Relaxed structures from a DFT study of Si on Ga's site at the threading edge (a-type) dislocation in GaN (P63mc)

They can include metastable forms and reference structures, such as a clean host or a free molecule. Learned potentials proposed many of the starting structures, and made any amorphous part.

The defect in the dipole's cell (Ga339N340Si, charge +1), relaxed in r2SCAN:
680
Lattice="27.1075 0 -0.0001 1.6682 27.6389 -0.0003 0 0 10.3674" pbc="T T T"
Ga 19.482 0.194 0.002
Ga 22.84 0.232 0.001
Ga 16.121 0.284 0.002
Ga 26.24 0.383 0
Ga 12.717 0.482 0.001
Ga 2.542 0.555 -0.001
Ga 5.943 0.695 -0.001
Ga 9.314 0.668 0
Ga 19.646 16.609 0.013
Ga 22.668 16.6 0.012
Ga 16.737 17.019 0.002
Ga 25.577 17.007 0.001
Ga 1.463 17.229 -0.001
Ga 13.749 17.235 0
Ga 18.475 19.787 0.016
Ga 23.835 19.769 0.015
Ga 26.854 19.94 0
Ga 15.456 19.961 0.001
Ga 2.866 20.087 -0.001
Ga 12.348 20.103 0
Ga 21.135 22.305 0.049
Ga 24.729 22.543 0.001
Ga 17.56 22.574 0.003
Ga 28.116 22.723 0
Ga 14.19 22.765 0.001
Ga 10.892 22.879 -0.001
Ga 19.44 25.131 0.009
Ga 22.846 25.108 0.009
Ga 16.007 25.348 0.004
Ga 26.284 25.288 0.004
Ga 2.578 25.46 0.001
Ga 12.622 25.533 0.001
Ga 5.946 25.589 -0.001
Ga 9.282 25.619 0
Si 21.158 18.954 0.061
N 21.158 19.268 1.653
N 18.025 8.424 1.945
N 21.158 8.379 1.944
N 24.296 8.43 1.944
N 14.929 8.561 1.944
N 27.402 8.574 1.942
N 3.316 8.801 1.932
N 11.913 8.777 1.936
N 6.133 9.198 1.883
N 9.094 9.176 1.887
N 19.625 11.171 1.937
N 22.693 11.171 1.936
N 16.584 11.304 1.938
N 25.738 11.305 1.937
N 1.623 11.54 1.935
N 13.597 11.531 1.937
N 4.559 11.833 1.919
N 10.666 11.819 1.921
N 7.617 11.944 1.914
N 21.157 13.913 1.926
N 18.141 14.027 1.93
N 24.177 14.02 1.929
N 15.177 14.29 1.938
N 27.145 14.287 1.937
N 3.018 14.528 1.932
N 12.201 14.524 1.933
N 6.07 14.663 1.929
N 9.157 14.661 1.93
N 19.666 16.693 1.919
N 22.648 16.682 1.918
N 16.757 17.043 1.942
N 25.559 17.028 1.94
N 1.451 17.248 1.939
N 13.762 17.257 1.941
N 4.511 17.387 1.938
N 7.612 17.435 1.938
N 10.71 17.391 1.939
N 18.441 19.787 1.945
N 23.87 19.769 1.943
N 15.433 19.976 1.941
N 26.878 19.952 1.939
N 2.875 20.088 1.944
N 12.339 20.107 1.945
N 6.029 20.167 1.945
N 9.194 20.174 1.946
N 19.482 0.165 1.969
N 22.835 0.199 1.967
N 16.128 0.251 1.969
N 26.236 0.345 1.963
N 12.724 0.448 1.968
N 2.538 0.519 1.964
N 9.317 0.644 1.971
N 5.942 0.67 1.97
N 17.841 2.914 1.961
N 21.153 2.887 1.96
N 24.483 2.946 1.96
N 14.501 3.03 1.963
N 0.751 3.085 1.96
N 11.098 3.233 1.968
N 4.17 3.273 1.966
N 7.636 3.445 1.98
N 19.528 5.623 1.954
N 22.787 5.63 1.954
N 16.265 5.695 1.956
N 26.068 5.716 1.955
N 12.963 5.847 1.961
N 2.287 5.878 1.959
N 9.56 6.121 1.972
N 5.704 6.152 1.97
N 21.139 22.262 2.015
N 17.558 22.544 1.97
N 24.735 22.513 1.968
N 14.188 22.746 1.961
N 28.119 22.7 1.959
N 4.329 22.833 1.956
N 7.614 22.892 1.956
N 10.891 22.864 1.957
N 19.446 25.095 1.98
N 22.842 25.072 1.98
N 16.014 25.313 1.969
N 26.28 25.25 1.967
N 2.575 25.426 1.962
N 12.626 25.507 1.965
N 5.944 25.563 1.962
N 9.282 25.596 1.964
Ga 19.688 18.499 2.548
Ga 22.623 18.485 2.547
Ga 19.491 2.02 2.592
Ga 16.15 2.105 2.592
Ga 22.827 2.05 2.591
Ga 26.2 2.184 2.591
Ga 12.761 2.296 2.594
Ga 2.497 2.36 2.593
Ga 5.928 2.532 2.596
Ga 9.335 2.506 2.597
Ga 21.158 4.73 2.589
Ga 17.879 4.758 2.589
Ga 24.447 4.787 2.588
Ga 0.663 4.92 2.588
Ga 14.578 4.873 2.589
Ga 4.058 5.112 2.593
Ga 11.203 5.075 2.594
Ga 7.645 5.313 2.633
Ga 16.428 7.533 2.591
Ga 19.576 7.461 2.59
Ga 22.743 7.468 2.589
Ga 25.9 7.551 2.589
Ga 1.902 7.7 2.59
Ga 13.329 7.674 2.591
Ga 4.911 7.913 2.588
Ga 10.317 7.889 2.591
Ga 21.159 10.207 2.59
Ga 18.065 10.255 2.59
Ga 24.255 10.26 2.59
Ga 15.017 10.4 2.589
Ga 27.311 10.411 2.588
Ga 3.196 10.64 2.583
Ga 12.028 10.621 2.585
Ga 6.112 10.986 2.582
Ga 9.112 10.97 2.583
Ga 19.619 12.986 2.589
Ga 22.696 12.985 2.588
Ga 16.582 13.131 2.588
Ga 25.739 13.131 2.588
Ga 1.608 13.381 2.584
Ga 13.61 13.374 2.585
Ga 4.579 13.643 2.586
Ga 10.643 13.632 2.586
Ga 7.613 13.743 2.585
Ga 21.155 15.704 2.591
Ga 18.11 15.834 2.593
Ga 24.205 15.825 2.592
Ga 15.181 16.133 2.588
Ga 27.138 16.127 2.587
Ga 3.022 16.354 2.588
Ga 12.195 16.352 2.589
Ga 6.074 16.481 2.587
Ga 9.15 16.48 2.588
Ga 16.851 18.888 2.595
Ga 25.458 18.869 2.594
Ga 1.369 19.081 2.589
Ga 13.84 19.092 2.59
Ga 4.474 19.216 2.587
Ga 10.747 19.221 2.588
Ga 7.613 19.263 2.587
Ga 19.178 21.529 2.597
Ga 23.115 21.506 2.599
Ga 15.792 21.786 2.586
Ga 26.507 21.756 2.585
Ga 2.713 21.913 2.586
Ga 12.499 21.935 2.587
Ga 5.987 21.997 2.587
Ga 9.242 22.005 2.587
Ga 21.141 24.164 2.593
Ga 24.613 24.347 2.593
Ga 17.672 24.384 2.593
Ga 28.028 24.529 2.59
Ga 14.271 24.584 2.591
Ga 4.29 24.668 2.589
Ga 7.618 24.73 2.59
Ga 10.931 24.702 2.59
Ga 22.829 26.943 2.593
Ga 19.461 26.968 2.593
Ga 26.237 27.092 2.592
Ga 16.053 27.161 2.593
Ga 2.538 27.263 2.592
Ga 5.935 27.409 2.591
Ga 9.291 27.446 2.592
Ga 12.651 27.356 2.592
Ga 7.607 8.458 2.713
N 21.159 4.745 4.547
N 17.882 4.773 4.548
N 24.444 4.806 4.546
N 0.656 4.943 4.547
N 14.584 4.891 4.55
N 16.437 7.53 4.536
N 19.579 7.464 4.537
N 22.741 7.472 4.536
N 25.891 7.552 4.534
N 1.881 7.691 4.528
N 13.349 7.662 4.531
N 4.873 7.887 4.517
N 10.352 7.861 4.521
N 7.604 8.161 4.506
N 18.062 10.248 4.531
N 21.159 10.205 4.531
N 24.258 10.254 4.53
N 15.012 10.383 4.53
N 27.315 10.396 4.529
N 3.203 10.621 4.524
N 12.02 10.6 4.526
N 6.126 10.944 4.5
N 9.097 10.925 4.502
N 19.614 12.98 4.525
N 22.7 12.98 4.524
N 16.571 13.117 4.527
N 25.749 13.118 4.525
N 1.621 13.361 4.527
N 13.597 13.352 4.529
N 4.593 13.621 4.518
N 10.628 13.608 4.52
N 7.613 13.723 4.515
N 21.154 15.7 4.515
N 18.107 15.825 4.522
N 24.208 15.816 4.521
N 15.176 16.111 4.531
N 27.143 16.107 4.53
N 3.03 16.337 4.529
N 12.187 16.334 4.53
N 6.077 16.468 4.527
N 9.146 16.466 4.527
N 19.691 18.48 4.455
N 22.621 18.463 4.453
N 25.446 18.846 4.532
N 16.865 18.863 4.535
N 1.363 19.069 4.537
N 13.847 19.077 4.538
N 4.472 19.21 4.536
N 10.749 19.214 4.537
N 7.613 19.26 4.536
N 2.704 21.924 4.55
N 5.985 22.008 4.547
N 9.245 22.014 4.547
N 19.491 2.04 4.556
N 16.148 2.129 4.556
N 22.829 2.075 4.554
N 26.2 2.215 4.552
N 12.759 2.325 4.559
N 2.497 2.393 4.556
N 9.332 2.529 4.567
N 5.929 2.555 4.566
N 4.051 5.138 4.556
N 11.208 5.099 4.559
N 7.641 5.324 4.591
N 19.208 21.521 4.577
N 23.078 21.496 4.577
N 15.809 21.79 4.558
N 26.488 21.764 4.557
N 12.508 21.942 4.551
N 21.139 24.189 4.574
N 17.675 24.405 4.564
N 24.607 24.37 4.562
N 14.273 24.605 4.557
N 28.024 24.556 4.555
N 4.29 24.692 4.553
N 7.619 24.75 4.552
N 10.932 24.721 4.554
N 19.457 26.991 4.564
N 22.831 26.966 4.563
N 26.237 27.123 4.557
N 16.05 27.19 4.56
N 2.539 27.296 4.555
N 5.937 27.436 4.557
N 12.648 27.382 4.56
N 9.291 27.469 4.559
Ga 19.482 0.195 5.186
Ga 22.841 0.234 5.184
Ga 16.12 0.285 5.185
Ga 26.241 0.383 5.184
Ga 12.717 0.483 5.184
Ga 2.542 0.556 5.183
Ga 5.943 0.695 5.183
Ga 9.314 0.668 5.184
Ga 17.84 2.937 5.181
Ga 21.155 2.909 5.181
Ga 24.486 2.973 5.18
Ga 0.752 3.117 5.18
Ga 14.498 3.058 5.18
Ga 4.171 3.308 5.179
Ga 11.094 3.266 5.18
Ga 7.634 3.457 5.182
Ga 19.53 5.632 5.178
Ga 22.787 5.641 5.177
Ga 16.268 5.703 5.176
Ga 26.065 5.728 5.175
Ga 2.281 5.891 5.17
Ga 12.968 5.856 5.171
Ga 9.556 6.144 5.168
Ga 5.707 6.181 5.167
Ga 18.025 8.415 5.18
Ga 21.158 8.373 5.179
Ga 24.297 8.422 5.179
Ga 14.931 8.544 5.18
Ga 27.4 8.559 5.178
Ga 3.309 8.778 5.176
Ga 11.918 8.753 5.178
Ga 6.163 9.141 5.154
Ga 9.06 9.117 5.156
Ga 19.62 11.155 5.181
Ga 22.698 11.155 5.18
Ga 16.572 11.283 5.18
Ga 25.75 11.285 5.179
Ga 1.636 11.515 5.176
Ga 13.583 11.504 5.177
Ga 4.58 11.804 5.171
Ga 10.644 11.787 5.172
Ga 7.616 11.918 5.169
Ga 21.157 13.891 5.181
Ga 18.125 14.002 5.182
Ga 24.192 13.996 5.181
Ga 15.155 14.261 5.179
Ga 27.166 14.26 5.178
Ga 3.038 14.505 5.178
Ga 12.181 14.499 5.178
Ga 6.078 14.646 5.176
Ga 9.148 14.644 5.177
Ga 19.658 16.676 5.171
Ga 22.656 16.665 5.171
Ga 16.735 17.017 5.183
Ga 25.58 17.004 5.182
Ga 1.465 17.229 5.182
Ga 13.748 17.236 5.183
Ga 4.519 17.376 5.181
Ga 7.612 17.427 5.18
Ga 10.702 17.379 5.182
Ga 23.862 19.739 5.179
Ga 18.449 19.758 5.181
Ga 26.873 19.943 5.188
Ga 15.438 19.965 5.189
Ga 2.874 20.088 5.183
Ga 12.341 20.104 5.184
Ga 6.029 20.169 5.182
Ga 9.195 20.175 5.182
Ga 21.129 22.341 5.238
Ga 24.733 22.541 5.197
Ga 17.556 22.573 5.198
Ga 28.118 22.725 5.185
Ga 14.188 22.767 5.185
Ga 4.329 22.854 5.182
Ga 7.615 22.909 5.182
Ga 10.891 22.88 5.183
Ga 19.436 25.136 5.193
Ga 22.849 25.112 5.193
Ga 16.007 25.348 5.188
Ga 26.284 25.288 5.188
Ga 2.579 25.461 5.185
Ga 12.621 25.534 5.185
Ga 5.947 25.59 5.183
Ga 9.281 25.619 5.183
Ga 21.161 19.209 5.301
N 26.235 0.345 7.147
N 2.538 0.519 7.148
N 17.841 2.916 7.145
N 21.154 2.888 7.144
N 24.484 2.947 7.143
N 14.5 3.031 7.147
N 0.751 3.085 7.144
N 4.17 3.273 7.15
N 19.528 5.623 7.138
N 22.787 5.631 7.137
N 16.265 5.695 7.14
N 26.068 5.716 7.138
N 12.963 5.847 7.144
N 2.287 5.878 7.142
N 18.025 8.425 7.128
N 21.158 8.38 7.128
N 24.296 8.431 7.127
N 14.929 8.562 7.127
N 27.402 8.575 7.126
N 3.317 8.801 7.116
N 11.912 8.777 7.119
N 6.133 9.198 7.067
N 9.094 9.176 7.07
N 19.625 11.173 7.12
N 22.692 11.173 7.12
N 16.585 11.305 7.122
N 25.738 11.306 7.12
N 1.623 11.54 7.119
N 13.597 11.53 7.12
N 4.559 11.833 7.102
N 10.666 11.818 7.104
N 7.617 11.944 7.098
N 21.157 13.917 7.111
N 18.143 14.03 7.115
N 24.176 14.022 7.114
N 15.176 14.289 7.122
N 27.146 14.286 7.121
N 3.018 14.528 7.116
N 12.201 14.524 7.117
N 6.07 14.663 7.113
N 9.157 14.661 7.113
N 19.671 16.714 7.099
N 22.644 16.701 7.097
N 16.751 17.042 7.124
N 25.565 17.026 7.123
N 1.453 17.248 7.123
N 13.76 17.256 7.124
N 4.512 17.387 7.122
N 7.612 17.435 7.122
N 10.71 17.392 7.123
N 21.161 19.471 7.096
N 18.423 19.776 7.119
N 23.89 19.757 7.117
N 15.427 19.976 7.131
N 26.885 19.952 7.129
N 2.877 20.088 7.128
N 12.337 20.107 7.13
N 6.03 20.167 7.129
N 9.194 20.174 7.13
N 14.189 22.746 7.145
N 28.117 22.699 7.143
N 4.328 22.833 7.14
N 7.614 22.892 7.139
N 10.891 22.864 7.141
N 2.574 25.426 7.146
N 12.626 25.507 7.149
N 5.944 25.563 7.146
N 9.282 25.596 7.147
N 19.482 0.168 7.152
N 22.836 0.202 7.151
N 16.126 0.254 7.153
N 12.724 0.448 7.151
N 9.317 0.644 7.154
N 5.942 0.67 7.153
N 11.098 3.233 7.151
N 7.636 3.445 7.164
N 9.56 6.121 7.155
N 5.704 6.152 7.154
N 21.135 22.312 7.192
N 17.565 22.54 7.159
N 24.725 22.507 7.157
N 19.443 25.106 7.164
N 22.843 25.081 7.163
N 26.278 25.249 7.151
N 16.015 25.313 7.153
Ga 19.703 18.517 7.72
Ga 22.61 18.5 7.72
Ga 19.491 2.022 7.775
Ga 16.149 2.107 7.776
Ga 22.828 2.052 7.775
Ga 26.2 2.184 7.775
Ga 12.76 2.296 7.777
Ga 2.497 2.36 7.777
Ga 5.928 2.531 7.78
Ga 9.335 2.506 7.781
Ga 21.158 4.731 7.773
Ga 17.879 4.759 7.773
Ga 24.447 4.787 7.772
Ga 0.663 4.92 7.772
Ga 14.578 4.874 7.773
Ga 4.058 5.112 7.777
Ga 11.203 5.075 7.778
Ga 7.645 5.312 7.816
Ga 16.429 7.533 7.774
Ga 19.576 7.461 7.773
Ga 22.743 7.468 7.773
Ga 25.9 7.552 7.773
Ga 1.902 7.7 7.773
Ga 13.329 7.674 7.775
Ga 4.911 7.913 7.772
Ga 10.317 7.888 7.774
Ga 21.159 10.208 7.773
Ga 18.066 10.256 7.773
Ga 24.255 10.261 7.773
Ga 15.017 10.4 7.773
Ga 27.31 10.411 7.772
Ga 3.196 10.64 7.767
Ga 12.028 10.621 7.768
Ga 6.113 10.986 7.766
Ga 9.112 10.97 7.767
Ga 19.619 12.988 7.77
Ga 22.696 12.988 7.77
Ga 16.583 13.134 7.77
Ga 25.738 13.133 7.769
Ga 1.608 13.38 7.768
Ga 13.61 13.374 7.769
Ga 4.579 13.643 7.769
Ga 10.643 13.632 7.77
Ga 7.613 13.743 7.769
Ga 21.155 15.714 7.756
Ga 18.116 15.843 7.758
Ga 24.199 15.833 7.758
Ga 15.18 16.132 7.771
Ga 27.139 16.126 7.77
Ga 3.023 16.353 7.771
Ga 12.194 16.352 7.772
Ga 6.074 16.48 7.771
Ga 9.15 16.479 7.771
Ga 16.85 18.885 7.776
Ga 25.461 18.866 7.775
Ga 1.372 19.08 7.773
Ga 13.837 19.091 7.774
Ga 4.475 19.215 7.772
Ga 10.746 19.221 7.773
Ga 7.613 19.263 7.771
Ga 19.211 21.508 7.763
Ga 23.076 21.48 7.762
Ga 15.798 21.785 7.769
Ga 26.5 21.756 7.768
Ga 2.711 21.913 7.77
Ga 12.501 21.935 7.771
Ga 5.987 21.997 7.771
Ga 9.242 22.005 7.771
Ga 21.14 24.185 7.784
Ga 24.608 24.343 7.775
Ga 17.676 24.381 7.776
Ga 28.027 24.529 7.774
Ga 14.272 24.583 7.775
Ga 4.29 24.668 7.773
Ga 7.618 24.73 7.773
Ga 10.931 24.702 7.774
Ga 22.831 26.948 7.777
Ga 19.459 26.974 7.778
Ga 26.236 27.091 7.776
Ga 16.053 27.161 7.777
Ga 2.538 27.263 7.776
Ga 5.935 27.409 7.775
Ga 9.291 27.446 7.776
Ga 12.651 27.356 7.776
Ga 7.607 8.458 7.897
N 19.491 2.04 9.739
N 16.148 2.128 9.74
N 22.829 2.074 9.738
N 26.2 2.215 9.736
N 12.759 2.325 9.743
N 2.497 2.393 9.74
N 21.159 4.745 9.73
N 17.882 4.773 9.732
N 24.444 4.806 9.73
N 0.656 4.943 9.731
N 14.584 4.891 9.734
N 4.051 5.138 9.74
N 11.208 5.099 9.742
N 16.437 7.53 9.719
N 19.579 7.464 9.721
N 22.741 7.472 9.72
N 25.891 7.552 9.717
N 1.881 7.69 9.712
N 13.349 7.662 9.715
N 4.873 7.887 9.701
N 10.352 7.861 9.704
N 7.604 8.161 9.689
N 18.061 10.247 9.714
N 21.159 10.204 9.714
N 24.259 10.254 9.713
N 15.011 10.383 9.714
N 27.316 10.396 9.712
N 3.203 10.622 9.707
N 12.019 10.6 9.71
N 6.126 10.944 9.683
N 9.097 10.925 9.686
N 19.611 12.978 9.707
N 22.703 12.978 9.707
N 16.567 13.115 9.709
N 25.753 13.116 9.708
N 1.621 13.362 9.711
N 13.596 13.353 9.713
N 4.593 13.621 9.702
N 10.628 13.608 9.704
N 7.613 13.723 9.698
N 21.154 15.691 9.69
N 18.1 15.823 9.694
N 24.214 15.814 9.692
N 15.18 16.114 9.716
N 27.139 16.11 9.714
N 3.028 16.338 9.712
N 12.188 16.334 9.714
N 6.077 16.468 9.711
N 9.147 16.467 9.711
N 19.751 18.478 9.678
N 22.558 18.462 9.677
N 25.402 18.849 9.721
N 16.907 18.866 9.723
N 1.349 19.068 9.722
N 13.86 19.076 9.723
N 4.468 19.21 9.721
N 10.753 19.214 9.722
N 7.613 19.26 9.721
N 23.071 21.496 9.749
N 15.814 21.789 9.741
N 26.483 21.763 9.74
N 2.702 21.923 9.733
N 12.51 21.941 9.734
N 5.984 22.007 9.73
N 9.245 22.014 9.731
N 17.676 24.407 9.747
N 24.606 24.372 9.745
N 14.275 24.604 9.741
N 28.023 24.555 9.739
N 4.289 24.691 9.736
N 7.619 24.749 9.736
N 10.933 24.72 9.738
N 19.458 26.989 9.749
N 22.83 26.964 9.748
N 26.237 27.123 9.74
N 16.05 27.189 9.743
N 2.539 27.295 9.739
N 5.937 27.436 9.741
N 12.649 27.381 9.743
N 9.291 27.468 9.742
N 9.333 2.529 9.751
N 5.929 2.555 9.75
N 7.641 5.324 9.775
N 19.215 21.52 9.751
N 21.139 24.177 9.769
Ga 6.163 9.141 10.338
Ga 9.06 9.117 10.34
Ga 17.84 2.936 10.365
Ga 21.155 2.909 10.365
Ga 24.486 2.973 10.364
Ga 0.752 3.117 10.363
Ga 14.498 3.057 10.364
Ga 4.171 3.308 10.363
Ga 11.094 3.265 10.364
Ga 7.634 3.457 10.365
Ga 19.53 5.631 10.362
Ga 22.787 5.64 10.361
Ga 16.268 5.702 10.36
Ga 26.065 5.727 10.358
Ga 2.282 5.89 10.353
Ga 12.968 5.856 10.355
Ga 9.556 6.144 10.352
Ga 5.707 6.181 10.35
Ga 18.024 8.414 10.364
Ga 21.158 8.372 10.363
Ga 24.297 8.421 10.362
Ga 14.931 8.544 10.364
Ga 27.4 8.559 10.362
Ga 3.309 8.778 10.36
Ga 11.918 8.753 10.362
Ga 19.618 11.151 10.365
Ga 22.699 11.152 10.364
Ga 16.571 11.281 10.364
Ga 25.752 11.283 10.363
Ga 1.636 11.515 10.36
Ga 13.583 11.504 10.361
Ga 4.58 11.804 10.355
Ga 10.644 11.788 10.356
Ga 7.616 11.919 10.353
Ga 21.157 13.876 10.365
Ga 18.119 13.994 10.365
Ga 24.198 13.988 10.365
Ga 15.154 14.262 10.363
Ga 27.167 14.261 10.362
Ga 3.038 14.505 10.362
Ga 12.18 14.499 10.362
Ga 6.077 14.647 10.36
Ga 9.148 14.644 10.361
Ga 4.518 17.376 10.365
Ga 7.612 17.427 10.364
Ga 10.703 17.379 10.366
Ga 6.027 20.169 10.365
Ga 9.196 20.175 10.366
Ga 4.328 22.852 10.366
Ga 7.615 22.908 10.366
